Relaxed point defects in Cd2SbN3 (Cmc21)

Each is one defect in a periodic cell, named by the atoms that it adds and removes. Nearby atoms may have rearranged, and its site needn't be the most stable one. Unless it was free, the lattice is the bulk crystal's, which may come from another functional.

One interstitial Sb atom (Cd24N36Sb13, charge +3), loosely relaxed in r2SCAN+rVV10:
73
Lattice="-10.6889 0 0 -5.3445 9.3159 0 0 0 -11.2811" pbc="T T T"
Cd -12.465 8.358 -11.262
Sb -10.696 5.194 -11.246
Sb -2.725 3.131 -10.151
N -5.368 2.2 -9.3
N -5.372 8.564 -9.304
N -10.66 5.399 -9.226
N -3.572 4.824 -9.133
N -6.903 5.103 -9.078
N -9.033 8.18 -9.051
N -9.087 2.048 -9.047
N -12.33 8.144 -9.034
N -1.694 2.203 -8.627
Cd -14.249 7.174 -8.563
Cd -7.201 0.977 -8.516
Sb -10.694 1.108 -8.485
Sb -5.361 4.077 -8.496
Cd -7.098 7.231 -8.492
Sb -10.67 7.28 -8.461
Cd -8.838 4.171 -8.45
Cd -3.644 0.89 -8.263
Cd -12.251 4.479 -7.948
N -10.7 0.858 -6.475
N -5.315 3.962 -6.481
N -10.708 7.061 -6.435
N -7.017 1.135 -6.29
N -14.397 7.32 -6.335
N -6.981 7.35 -6.271
N -9.04 4.296 -6.22
N -3.74 1.128 -6.064
N -12.318 4.303 -5.817
Sb -5.338 8.27 -5.766
Cd -8.899 2.147 -5.714
Sb -5.418 2.085 -5.704
Cd -8.896 8.247 -5.652
Cd -12.501 8.317 -5.663
Cd -1.791 2.088 -5.648
Cd -7.114 5.231 -5.638
Sb -10.604 5.242 -5.528
Cd -3.634 5.268 -5.515
N -5.422 2.276 -3.691
N -5.303 8.432 -3.737
N -8.986 1.995 -3.484
N -10.648 5.346 -3.509
N -6.99 5.08 -3.409
N -9.018 8.043 -3.424
N -12.283 8.164 -3.425
N -1.623 1.878 -3.323
Cd -3.727 0.886 -3.176
N -3.72 5.071 -3.24
Sb -10.563 0.982 -2.992
Cd -12.462 4.086 -3.012
Sb -5.396 4.107 -2.86
Cd -14.213 7.278 -2.875
Cd -7.129 0.97 -2.825
Cd -8.86 4.091 -2.764
Sb -10.677 7.233 -2.796
Cd -7.068 7.212 -2.825
Cd -1.987 1.694 -1.027
N -10.654 0.844 -0.938
N -4.015 0.945 -0.876
N -5.402 3.919 -0.829
N -10.766 7.032 -0.775
N -7.128 1.165 -0.584
N -6.994 7.391 -0.583
N -14.393 7.484 -0.606
N -9.079 4.281 -0.539
N -12.368 4.161 -0.377
Cd -3.688 5.375 -0.412
Sb -5.461 2.026 -0.086
Sb -5.371 8.342 -0.05
Cd -9.006 2.145 -0.001
Cd -7.147 5.241 -0.025
Cd -8.948 8.279 -0.002

One interstitial Sb atom (Cd24N36Sb13, charge +4, atomic moments summing to 0.7 μB), loosely relaxed in r2SCAN+rVV10:
73
Lattice="-10.6889 0 0 -5.3445 9.3159 0 0 0 -11.2811" pbc="T T T"
Cd -12.472 8.305 -11.265
N -3.569 1.496 -11.208
Sb -5.509 2.135 -11.231
Sb -10.731 5.136 -11.24
Sb -2.64 2.982 -10.096
N -3.626 4.613 -9.26
N -5.423 8.547 -9.348
N -5.482 2.21 -9.195
N -10.735 5.358 -9.223
N -9.107 2.015 -9.114
N -6.948 5.119 -9.088
N -9.072 8.168 -9.077
N -12.35 8.127 -9.045
Cd -14.311 7.293 -8.584
Cd -7.258 0.942 -8.458
Sb -10.7 1.075 -8.515
N -1.75 2.134 -8.528
Cd -8.885 4.14 -8.495
Sb -5.435 4.079 -8.461
Cd -7.139 7.234 -8.489
Sb -10.692 7.251 -8.484
Cd -3.758 0.832 -8.205
Cd -12.449 4.647 -7.942
N -10.664 0.84 -6.508
N -5.322 3.965 -6.454
N -10.707 7.061 -6.456
N -14.406 7.302 -6.373
N -9.031 4.28 -6.268
N -6.993 7.343 -6.269
N -7.017 1.11 -6.243
N -3.742 1.116 -5.992
Cd -1.757 2.12 -5.832
N -12.332 4.343 -5.824
Sb -5.341 8.258 -5.782
Sb -5.431 2.089 -5.676
Cd -8.898 2.15 -5.719
Cd -12.512 8.279 -5.655
Sb -10.581 5.237 -5.577
Cd -7.128 5.221 -5.632
Cd -8.91 8.196 -5.634
Cd -3.691 5.287 -5.495
N -5.28 8.403 -3.76
N -5.341 2.26 -3.644
N -10.591 5.358 -3.554
N -1.499 1.91 -3.483
N -8.906 1.991 -3.486
Cd -3.546 0.93 -3.438
N -6.991 5.056 -3.408
N -12.291 8.126 -3.424
N -9.016 8.108 -3.334
Cd -12.457 4.135 -3.221
N -3.728 5.062 -3.236
Sb -10.474 0.951 -3.043
Cd -7.056 0.941 -2.87
Cd -7.056 7.193 -2.863
Sb -5.395 4.104 -2.833
Cd -14.21 7.246 -2.835
Sb -10.675 7.222 -2.794
Cd -8.863 4.083 -2.749
Cd -1.931 1.86 -1.308
N -10.636 0.852 -0.996
N -5.441 3.961 -0.797
N -10.753 6.998 -0.768
N -6.98 1.091 -0.633
N -7.038 7.44 -0.637
N -14.418 7.463 -0.586
N -9.1 4.236 -0.517
N -12.431 4.046 -0.33
Cd -3.717 5.363 -0.297
Cd -8.942 2.074 -0.065
Sb -5.399 8.361 -0.1
Cd -7.205 5.302 -0.035
Cd -8.939 8.338 -0.005

N in place of one Cd atom (Cd23N37Sb12, charge +1), loosely relaxed in r2SCAN+rVV10:
72
Lattice="-10.6889 0 0 -5.3445 9.3159 0 0 0 -11.2811" pbc="T T T"
Sb -5.41 2.215 -11.266
Sb -10.6 4.928 -11.251
Cd -3.45 5.234 -11.261
Cd -8.919 8.268 -11.261
N -8.253 2.723 -11.103
N -8.423 2.551 -9.855
N -5.293 2.304 -9.264
N -10.685 5.302 -9.264
N -5.315 8.487 -9.296
N -1.648 1.871 -9.075
N -6.897 5.147 -9.085
N -12.312 8.196 -9.145
N -3.645 5.095 -9.015
N -9.06 8.138 -9.031
Cd -7.151 1.031 -8.574
Sb -10.572 1.106 -8.544
Cd -12.477 3.991 -8.454
Sb -5.302 4.189 -8.477
Sb -10.702 7.222 -8.517
Cd -7.075 7.291 -8.46
Cd -3.543 0.961 -8.415
Cd -8.804 4.266 -8.395
Cd -14.245 7.257 -8.433
N -10.827 0.816 -6.485
N -5.373 3.965 -6.457
N -10.767 7.032 -6.483
N -7.074 1.146 -6.33
N -3.805 1.122 -6.19
N -12.358 4.206 -6.217
N -9.06 4.217 -6.219
N -7.008 7.321 -6.215
N -14.398 7.395 -6.187
Cd -9.038 2.034 -5.692
Sb -5.445 2.075 -5.705
Sb -10.724 5.141 -5.702
Cd -3.569 5.231 -5.674
Cd -8.941 8.284 -5.66
Sb -5.392 8.297 -5.674
Cd -1.857 2.06 -5.63
Cd -7.151 5.211 -5.588
Cd -12.492 8.353 -5.545
N -5.468 2.231 -3.654
N -10.671 5.289 -3.66
N -5.362 8.439 -3.642
N -9.145 1.884 -3.478
N -1.716 1.903 -3.382
N -3.692 5.02 -3.434
N -9.053 8.113 -3.414
N -6.996 5.05 -3.334
N -12.287 8.171 -3.216
Cd -3.654 0.959 -2.893
Cd -8.862 3.968 -2.886
Sb -5.334 4.115 -2.873
Cd -14.277 7.174 -2.885
Sb -10.759 0.984 -2.818
Cd -7.259 1.015 -2.763
Cd -12.468 4.047 -2.839
Sb -10.639 7.14 -2.832
Cd -7.114 7.213 -2.821
N -10.773 0.85 -0.817
N -5.207 4.027 -0.831
N -10.535 6.783 -0.812
N -4.015 1.031 -0.656
N -7.394 1.906 -0.558
N -12.263 4.102 -0.571
N -14.399 7.36 -0.646
N -6.973 7.4 -0.584
N -8.786 3.865 -0.527
Cd -12.442 8.084 -0.065
Cd -1.92 1.938 -0.017
Cd -6.972 5.306 -0.031
Sb -5.322 8.333 -0.031

N in place of one Cd atom (Cd23N37Sb12, charge +3), loosely relaxed in r2SCAN+rVV10:
72
Lattice="-10.6889 0 0 -5.3445 9.3159 0 0 0 -11.2811" pbc="T T T"
Sb -5.476 2.182 -11.233
Sb -10.678 4.93 -11.198
N -8.488 2.463 -10.87
N -8.885 2.188 -9.532
N -5.251 8.486 -9.387
N -1.632 1.99 -9.184
N -5.304 2.293 -9.238
N -10.66 5.32 -9.225
N -6.939 5.084 -9.104
N -3.678 5.096 -9.068
N -12.263 8.199 -9.142
N -9.009 8.169 -9.045
Sb -10.668 1.061 -8.744
Cd -7.099 0.999 -8.489
Sb -5.311 4.187 -8.472
Cd -14.175 7.232 -8.46
Sb -10.649 7.248 -8.507
Cd -7.069 7.232 -8.501
Cd -3.523 0.986 -8.447
Cd -12.49 4.084 -8.44
Cd -8.815 4.214 -8.366
N -10.596 0.92 -6.703
N -5.356 3.992 -6.45
N -10.69 7.068 -6.473
N -7.001 1.146 -6.266
N -6.934 7.415 -6.281
N -3.714 1.168 -6.225
N -12.315 4.251 -6.223
N -9.003 4.272 -6.181
N -14.318 7.398 -6.23
Sb -5.285 8.358 -5.787
Sb -5.365 2.095 -5.702
Cd -1.757 2.098 -5.692
Sb -10.679 5.182 -5.69
Cd -3.543 5.237 -5.666
Cd -8.883 8.328 -5.661
Cd -8.912 2.115 -5.648
Cd -7.103 5.296 -5.589
Cd -12.421 8.341 -5.545
N -5.319 8.498 -3.751
N -5.435 2.23 -3.652
N -10.654 5.297 -3.645
N -1.683 1.923 -3.452
N -9.091 1.918 -3.411
N -3.699 5.022 -3.427
N -9.033 8.127 -3.416
N -7.001 5.067 -3.326
N -12.269 8.158 -3.211
Sb -10.743 1.004 -2.85
Cd -3.619 0.972 -2.898
Cd -8.856 4.008 -2.88
Cd -12.461 4.062 -2.872
Sb -5.341 4.112 -2.887
Cd -14.267 7.184 -2.942
Cd -7.077 7.25 -2.876
Cd -7.215 0.985 -2.823
Sb -10.615 7.145 -2.819
N -10.896 0.784 -0.871
N -5.304 3.964 -0.843
N -10.548 6.768 -0.793
N -4.083 1.009 -0.654
N -14.408 7.326 -0.708
N -12.306 4.11 -0.599
N -7.012 7.311 -0.609
N -8.872 3.598 -0.252
N -7.55 1.667 -0.162
Cd -1.999 1.951 -0.136
Sb -5.35 8.266 -0.132
Cd -7.024 5.218 -0.041
Cd -3.51 5.207 -0.025
Cd -12.487 8.091 -0.043
Cd -8.93 8.245 0.001

N in place of one Cd atom (Cd23N37Sb12, charge -1), loosely relaxed in r2SCAN+rVV10:
72
Lattice="-10.6889 0 0 -5.3445 9.3159 0 0 0 -11.2811" pbc="T T T"
Sb -5.185 2.107 -11.266
N -7.961 2.178 -11.25
Cd -3.618 5.276 -11.276
Cd -1.688 2.148 -11.237
Cd -7.155 5.172 -11.245
Cd -12.583 8.349 -11.223
N -8.103 2.237 -10.023
N -5.147 2.282 -9.259
N -10.753 5.354 -9.296
N -5.392 8.502 -9.282
N -9.082 8.134 -9.059
N -1.563 1.934 -8.997
N -6.965 5.044 -8.994
N -3.7 5.11 -9.02
N -12.352 8.145 -8.992
Cd -8.938 4.033 -8.707
Cd -6.977 0.98 -8.504
Sb -10.509 1.105 -8.5
Cd -12.498 4.068 -8.469
Sb -5.31 4.147 -8.464
Sb -10.707 7.204 -8.481
Cd -7.123 7.218 -8.466
Cd -3.426 0.929 -8.422
Cd -14.317 7.253 -8.443
N -10.723 7.038 -6.453
N -10.79 0.806 -6.448
N -5.344 3.938 -6.438
N -9.119 4.192 -6.405
N -7.042 1.177 -6.288
N -3.758 1.11 -6.193
N -12.377 4.247 -6.217
N -7.025 7.292 -6.207
N -14.453 7.368 -6.198
Sb -5.39 2.058 -5.674
Cd -1.818 2.091 -5.661
Sb -10.714 5.144 -5.707
Cd -7.217 5.135 -5.668
Cd -12.529 8.336 -5.663
Cd -9.004 2.08 -5.647
Cd -3.586 5.234 -5.625
Cd -8.934 8.279 -5.624
Sb -5.42 8.279 -5.649
N -10.699 5.352 -3.672
N -5.387 2.213 -3.635
N -5.41 8.432 -3.617
N -9.087 1.908 -3.432
N -1.64 1.959 -3.422
N -7.044 4.978 -3.414
N -3.741 5.047 -3.388
N -9.072 8.138 -3.38
N -12.357 8.198 -3.425
Cd -3.541 0.976 -2.852
Sb -5.377 4.102 -2.865
Sb -10.734 7.235 -2.867
Sb -10.722 0.996 -2.818
Cd -7.194 1.002 -2.757
Cd -12.484 4.087 -2.825
Cd -7.162 7.123 -2.791
Cd -14.277 7.208 -2.83
Cd -8.951 3.991 -2.684
N -10.77 0.839 -0.83
N -5.345 3.936 -0.823
N -10.85 7.187 -0.828
N -3.636 1.12 -0.605
N -12.404 4.298 -0.584
N -9.115 4.527 -0.608
N -6.993 7.314 -0.558
N -14.449 7.403 -0.596
N -6.964 1.227 -0.473
Sb -10.779 5.279 -0.066
Cd -8.929 8.264 -0.03
Sb -5.401 8.329 -0.026

N in place of one Cd atom (Cd23N37Sb12, charge +2, atomic moments summing to 0.7 μB), loosely relaxed in r2SCAN+rVV10:
72
Lattice="-10.6889 0 0 -5.3445 9.3159 0 0 0 -11.2811" pbc="T T T"
Sb -5.421 2.206 -11.261
Cd -3.46 5.225 -11.278
Cd -8.92 8.253 -11.269
Sb -10.608 4.918 -11.239
N -8.308 2.653 -11.052
N -8.554 2.443 -9.802
N -5.296 2.307 -9.261
N -10.668 5.307 -9.258
N -5.294 8.472 -9.319
N -12.288 8.196 -9.153
N -1.682 1.91 -9.12
N -6.902 5.118 -9.102
N -3.653 5.095 -9.035
N -9.038 8.143 -9.035
Sb -10.69 1.044 -8.571
Cd -7.125 1.022 -8.57
Cd -12.475 4.035 -8.454
Sb -5.299 4.19 -8.469
Sb -10.683 7.227 -8.513
Cd -7.083 7.243 -8.467
Cd -3.583 0.958 -8.418
Cd -8.801 4.245 -8.402
Cd -14.204 7.243 -8.437
N -10.783 0.827 -6.526
N -5.366 3.972 -6.451
N -10.741 7.035 -6.48
N -7.053 1.138 -6.331
N -3.785 1.129 -6.2
N -12.337 4.208 -6.226
N -9.041 4.221 -6.226
N -6.985 7.339 -6.232
N -14.365 7.389 -6.199
Cd -8.995 2.053 -5.685
Sb -5.43 2.078 -5.704
Sb -10.703 5.143 -5.702
Cd -3.551 5.222 -5.667
Cd -8.923 8.29 -5.654
Sb -5.354 8.285 -5.687
Cd -1.848 2.075 -5.624
Cd -7.144 5.223 -5.579
Cd -12.464 8.35 -5.537
N -5.462 2.223 -3.655
N -10.655 5.28 -3.66
N -5.346 8.443 -3.662
N -9.127 1.886 -3.476
N -1.709 1.902 -3.39
N -3.688 5.015 -3.43
N -9.039 8.109 -3.411
N -6.996 5.049 -3.328
N -12.27 8.168 -3.211
Cd -3.65 0.954 -2.895
Cd -8.854 3.964 -2.862
Sb -5.331 4.108 -2.882
Cd -14.259 7.17 -2.899
Sb -10.749 0.987 -2.832
Cd -7.251 1.005 -2.752
Cd -12.458 4.05 -2.844
Sb -10.625 7.13 -2.833
Cd -7.101 7.214 -2.827
N -10.798 0.836 -0.834
N -5.224 4.007 -0.839
N -10.527 6.768 -0.812
N -4.036 1.016 -0.655
N -14.388 7.353 -0.659
N -12.267 4.1 -0.574
N -6.974 7.374 -0.578
N -7.432 1.858 -0.49
N -8.802 3.798 -0.472
Cd -1.949 1.938 -0.085
Cd -12.427 8.071 -0.071
Sb -5.316 8.317 -0.072
Cd -6.98 5.273 -0.045

Cd in place of one N atom (Cd25N35Sb12, charge +5), loosely relaxed in r2SCAN+rVV10:
72
Lattice="-10.6889 0 0 -5.3445 9.3159 0 0 0 -11.2811" pbc="T T T"
Cd -12.456 8.311 -11.252
N -5.477 2.359 -9.377
N -5.231 8.438 -9.375
N -10.662 5.356 -9.267
N -8.873 2.086 -9.218
N -6.948 5.082 -9.056
N -3.65 5.033 -9.048
N -12.251 8.182 -9.021
N -8.968 8.167 -8.981
Sb -10.46 1.066 -8.947
Cd -3.897 1.011 -8.824
N -1.591 1.82 -8.846
Cd -7.029 7.158 -8.588
Cd -7.082 0.982 -8.476
Cd -12.431 4.066 -8.498
Cd -8.872 4.184 -8.485
Sb -5.316 4.166 -8.508
Cd -14.15 7.168 -8.526
Sb -10.634 7.22 -8.48
Cd -1.889 0.345 -7.147
N -5.361 3.988 -6.478
N -10.681 7.042 -6.458
N -3.738 1.152 -6.26
N -12.359 4.302 -6.28
N -9.095 4.281 -6.271
N -14.344 7.396 -6.271
N -7.006 1.155 -6.247
N -6.957 7.622 -6.245
Sb -5.378 2.107 -5.701
Sb -10.723 5.193 -5.655
Cd -7.174 5.246 -5.72
Cd -3.584 5.241 -5.678
Cd -12.412 8.33 -5.654
Cd -8.755 2.27 -5.549
Sb -5.218 8.197 -5.473
Cd -9.112 8.287 -5.451
Cd -2.139 2.477 -5.24
N -5.323 2.241 -3.675
N -10.699 5.324 -3.629
N -3.66 5.012 -3.47
N -6.966 5.066 -3.523
N -5.328 8.388 -3.491
N -9.073 1.933 -3.404
N -12.308 8.128 -3.44
N -9.058 8.131 -3.283
N -1.696 1.92 -3.204
Cd -7.11 0.941 -2.892
Cd -8.885 4.129 -2.851
Sb -5.334 4.133 -2.93
Sb -10.695 1.013 -2.806
Cd -14.142 7.122 -2.792
Cd -7.161 7.135 -2.774
Sb -10.712 7.187 -2.809
Cd -3.633 0.936 -2.687
Cd -12.446 4.136 -2.69
N -5.347 3.971 -0.907
N -10.67 0.825 -0.777
N -10.719 7.027 -0.791
N -6.975 1.092 -0.668
N -9.036 4.292 -0.621
N -14.33 7.299 -0.596
N -6.986 7.326 -0.558
N -12.318 4.197 -0.464
N -3.748 1.108 -0.417
Cd -8.815 2.161 -0.251
Sb -5.41 2.117 -0.116
Cd -1.824 2.063 -0.089
Sb -5.3 8.208 -0.136
Sb -10.678 5.169 -0.006
Cd -7.114 5.178 -0.015
Cd -3.574 5.169 -0.001
Cd -8.922 8.238 -0.004

Cd in place of one N atom (Cd25N35Sb12, charge +4, atomic moments summing to 0.7 μB), relaxed in r2SCAN+rVV10:
72
Lattice="-10.6889 0 0 -5.3445 9.3159 0 0 0 -11.2811" pbc="T T T"
Cd -12.463 8.3 -11.263
N -5.48 2.349 -9.373
N -5.231 8.435 -9.378
N -10.663 5.349 -9.26
N -8.889 2.077 -9.207
N -6.952 5.084 -9.061
N -3.659 5.031 -9.047
N -12.258 8.17 -9.029
N -8.974 8.159 -8.99
Sb -10.474 1.054 -8.903
N -1.607 1.82 -8.904
Cd -3.886 1.009 -8.821
Cd -7.024 7.162 -8.553
Cd -7.091 0.971 -8.473
Cd -12.441 4.057 -8.499
Cd -8.867 4.177 -8.467
Sb -5.324 4.163 -8.508
Cd -14.159 7.165 -8.485
Sb -10.637 7.216 -8.48
Cd -1.894 0.367 -7.129
N -5.367 3.977 -6.479
N -10.679 7.034 -6.458
N -12.355 4.29 -6.278
N -7.011 1.143 -6.243
N -3.745 1.148 -6.248
N -9.064 4.29 -6.247
N -14.353 7.377 -6.239
N -6.933 7.593 -6.234
Sb -5.387 2.102 -5.7
Sb -10.714 5.18 -5.658
Cd -3.598 5.247 -5.677
Cd -7.145 5.314 -5.714
Cd -12.423 8.309 -5.652
Sb -5.194 8.376 -5.559
Cd -8.768 2.258 -5.544
Cd -9.072 8.253 -5.462
Cd -2.132 2.475 -5.231
N -5.33 2.235 -3.674
N -10.701 5.325 -3.631
N -3.659 5 -3.462
N -6.966 5.059 -3.507
N -5.314 8.415 -3.536
N -9.076 1.951 -3.388
N -12.307 8.129 -3.43
N -9.054 8.125 -3.287
N -1.697 1.925 -3.192
Cd -7.122 0.943 -2.894
Sb -5.335 4.128 -2.924
Sb -10.695 1.005 -2.813
Cd -8.881 4.135 -2.845
Cd -14.176 7.132 -2.834
Sb -10.71 7.188 -2.809
Cd -7.121 7.159 -2.816
Cd -3.634 0.933 -2.698
Cd -12.446 4.139 -2.684
N -5.346 3.962 -0.9
N -10.67 0.822 -0.783
N -10.713 7.02 -0.789
N -6.982 1.09 -0.665
N -9.033 4.287 -0.61
N -14.335 7.298 -0.619
N -6.978 7.329 -0.581
N -12.318 4.197 -0.46
N -3.752 1.103 -0.425
Cd -8.829 2.153 -0.237
Sb -5.413 2.108 -0.114
Cd -1.821 2.056 -0.085
Sb -5.297 8.209 -0.135
Sb -10.676 5.162 0
Cd -7.11 5.19 -0.022
Cd -3.576 5.176 -0.002
Cd -8.91 8.232 -0.011

Cd in place of one Sb atom (Cd25N36Sb11, charge -3), relaxed in r2SCAN+rVV10:
72
Lattice="-10.6889 0 0 -5.3445 9.3159 0 0 0 -11.2811" pbc="T T T"
Cd -8.947 2.082 -11.259
Cd -1.787 2.087 -11.255
Cd -3.554 5.219 -11.258
Cd -12.507 8.328 -11.274
Cd -7.159 5.217 -11.249
N -5.33 8.322 -9.36
N -5.344 2.278 -9.322
N -10.698 5.358 -9.305
N -8.865 2.045 -9.109
N -1.8 2.065 -9.102
N -6.991 5.106 -9.014
N -3.723 5.111 -9.022
N -12.311 8.158 -9.032
N -9.046 8.174 -9.041
Cd -7.127 1.002 -8.481
Cd -3.539 1.018 -8.478
Cd -10.687 1.072 -8.5
Cd -12.492 4.091 -8.466
Cd -8.898 4.068 -8.454
Sb -5.353 4.148 -8.534
Sb -10.674 7.225 -8.52
Cd -14.286 7.276 -8.469
Cd -7.069 7.279 -8.47
N -5.351 3.939 -6.495
N -10.682 7.056 -6.483
N -10.681 0.891 -6.265
N -6.974 1.134 -6.209
N -3.712 1.146 -6.211
N -12.339 4.28 -6.201
N -9.044 4.275 -6.197
N -14.41 7.363 -6.203
N -6.964 7.368 -6.205
Cd -8.919 2.097 -5.679
Sb -5.348 2.076 -5.688
Cd -1.761 2.096 -5.694
Sb -10.692 5.191 -5.678
Cd -7.115 5.23 -5.673
Cd -3.591 5.224 -5.679
Cd -12.481 8.306 -5.676
Cd -8.895 8.318 -5.68
Sb -5.341 8.352 -5.658
N -5.345 2.256 -3.655
N -10.686 5.364 -3.643
N -5.337 8.417 -3.608
N -9.047 1.94 -3.393
N -1.63 1.942 -3.405
N -6.982 5.032 -3.428
N -3.709 5.03 -3.433
N -12.311 8.147 -3.431
N -9.052 8.149 -3.434
Sb -10.685 0.99 -2.865
Cd -7.126 0.976 -2.852
Cd -3.548 0.984 -2.863
Sb -5.344 4.121 -2.857
Cd -14.234 7.182 -2.854
Sb -10.681 7.232 -2.852
Cd -7.124 7.183 -2.854
Cd -12.466 4.078 -2.847
Cd -8.904 4.078 -2.837
N -10.699 0.804 -0.848
N -5.352 3.954 -0.828
N -10.687 7.071 -0.821
N -6.983 1.14 -0.631
N -3.729 1.143 -0.646
N -12.333 4.264 -0.623
N -9.061 4.261 -0.614
N -14.382 7.333 -0.648
N -6.996 7.331 -0.645
Sb -5.356 2.067 -0.056
Sb -10.698 5.178 -0.052
Sb -5.346 8.237 -0.032
Cd -8.876 8.336 -0.004

Cd in place of one Sb atom (Cd25N36Sb11, charge -2, atomic moments summing to 0.8 μB), relaxed in r2SCAN+rVV10:
72
Lattice="-10.6889 0 0 -5.3445 9.3159 0 0 0 -11.2811" pbc="T T T"
Cd -7.147 5.209 -11.266
Cd -3.553 5.211 -11.274
N -5.358 8.295 -9.357
N -5.327 2.247 -9.296
N -10.687 5.392 -9.304
N -8.929 2.091 -9.136
N -1.73 2.082 -9.123
N -6.966 5.086 -9.032
N -3.693 5.072 -9.032
N -12.337 8.18 -9.034
N -9.049 8.182 -9.045
Cd -10.642 0.992 -8.47
Cd -7.162 1.023 -8.483
Cd -3.5 1.012 -8.477
Cd -12.449 4.12 -8.456
Cd -8.897 4.117 -8.459
Sb -5.338 4.135 -8.523
Cd -14.292 7.246 -8.474
Cd -7.097 7.248 -8.462
Sb -10.691 7.258 -8.516
N -5.344 3.943 -6.488
N -10.695 7.071 -6.482
N -10.705 0.89 -6.261
N -6.992 1.153 -6.226
N -3.713 1.152 -6.225
N -12.337 4.28 -6.204
N -9.048 4.28 -6.205
N -14.42 7.367 -6.216
N -6.978 7.362 -6.204
Cd -8.939 2.109 -5.666
Sb -5.352 2.076 -5.693
Cd -1.775 2.108 -5.659
Sb -10.693 5.202 -5.682
Cd -7.116 5.224 -5.666
Cd -3.585 5.232 -5.668
Cd -12.497 8.321 -5.674
Cd -8.902 8.324 -5.673
Sb -5.355 8.342 -5.655
N -5.342 2.243 -3.658
N -10.689 5.37 -3.648
N -5.342 8.415 -3.608
N -9.048 1.941 -3.387
N -1.634 1.943 -3.382
N -6.978 5.024 -3.424
N -3.704 5.026 -3.426
N -12.322 8.155 -3.431
N -9.056 8.156 -3.429
Sb -10.685 0.988 -2.868
Sb -5.34 4.111 -2.861
Cd -14.238 7.179 -2.852
Sb -10.689 7.239 -2.861
Cd -7.132 7.175 -2.86
Cd -7.127 0.98 -2.846
Cd -3.55 0.982 -2.843
Cd -12.46 4.084 -2.84
Cd -8.907 4.085 -2.842
N -10.69 0.792 -0.848
N -5.345 3.941 -0.828
N -10.698 7.075 -0.829
N -6.976 1.139 -0.614
N -3.707 1.144 -0.61
N -12.325 4.262 -0.609
N -9.059 4.27 -0.617
N -14.389 7.327 -0.641
N -7.003 7.325 -0.649
Sb -10.692 5.189 -0.053
Cd -8.941 2.091 -0.02
Sb -5.344 2.062 -0.047
Cd -1.748 2.082 -0.018
Sb -5.355 8.224 -0.036
Cd -12.512 8.32 -0.001
Cd -8.883 8.319 -0.011

Sb in place of one Cd atom (Cd23N36Sb13, charge +3), loosely relaxed in r2SCAN+rVV10:
72
Lattice="-10.6889 0 0 -5.3445 9.3159 0 0 0 -11.2811" pbc="T T T"
Sb -8.948 2.083 -11.279
Cd -8.921 8.317 -11.265
N -9.072 1.942 -9.264
N -5.381 2.268 -9.279
N -10.676 5.326 -9.277
N -5.299 8.44 -9.269
N -1.652 1.942 -9.106
N -6.984 5.064 -9.106
N -3.699 5.052 -9.07
N -12.298 8.169 -9.098
N -9.03 8.16 -9.042
Sb -10.739 0.993 -8.533
Cd -3.577 0.987 -8.45
Sb -5.347 4.157 -8.501
Sb -10.669 7.229 -8.509
Cd -7.091 0.958 -8.427
Cd -12.489 4.075 -8.44
Cd -8.867 4.134 -8.434
Cd -14.182 7.177 -8.435
Cd -7.121 7.191 -8.446
N -10.63 0.893 -6.519
N -5.362 3.981 -6.477
N -10.69 7.056 -6.482
N -6.989 1.149 -6.22
N -3.706 1.17 -6.22
N -12.326 4.235 -6.213
N -9.028 4.265 -6.228
N -14.35 7.376 -6.209
N -6.956 7.405 -6.22
Sb -5.349 2.105 -5.697
Sb -10.689 5.181 -5.703
Cd -3.56 5.219 -5.659
Cd -8.907 8.331 -5.665
Sb -5.302 8.316 -5.707
Cd -8.878 2.142 -5.625
Cd -1.785 2.102 -5.626
Cd -7.121 5.261 -5.631
Cd -12.439 8.319 -5.598
N -5.366 2.269 -3.66
N -10.671 5.341 -3.665
N -5.286 8.509 -3.663
N -9.003 1.998 -3.355
N -6.97 5.111 -3.375
N -3.698 5.055 -3.416
N -9.029 8.159 -3.422
N -1.638 1.939 -3.346
N -12.29 8.156 -3.326
Cd -7.095 0.978 -2.891
Cd -3.594 0.983 -2.874
Sb -10.649 1.06 -2.9
Cd -12.466 4.109 -2.872
Sb -5.34 4.143 -2.882
Cd -8.873 4.152 -2.899
Cd -14.234 7.19 -2.864
Sb -10.639 7.204 -2.867
Cd -7.081 7.268 -2.878
N -10.512 0.925 -0.768
N -5.383 3.98 -0.841
N -10.601 6.944 -0.831
N -3.882 1.108 -0.633
N -12.344 4.194 -0.616
N -14.366 7.355 -0.618
N -6.965 7.456 -0.623
N -7.182 1.264 -0.528
N -9.063 4.032 -0.52
Cd -1.945 2.079 -0.039
Sb -5.406 2.153 -0.008
Sb -10.744 5.111 0
Cd -3.562 5.208 -0.021
Cd -7.105 5.287 -0.045
Cd -12.432 8.242 -0.038
Sb -5.292 8.253 -0.003
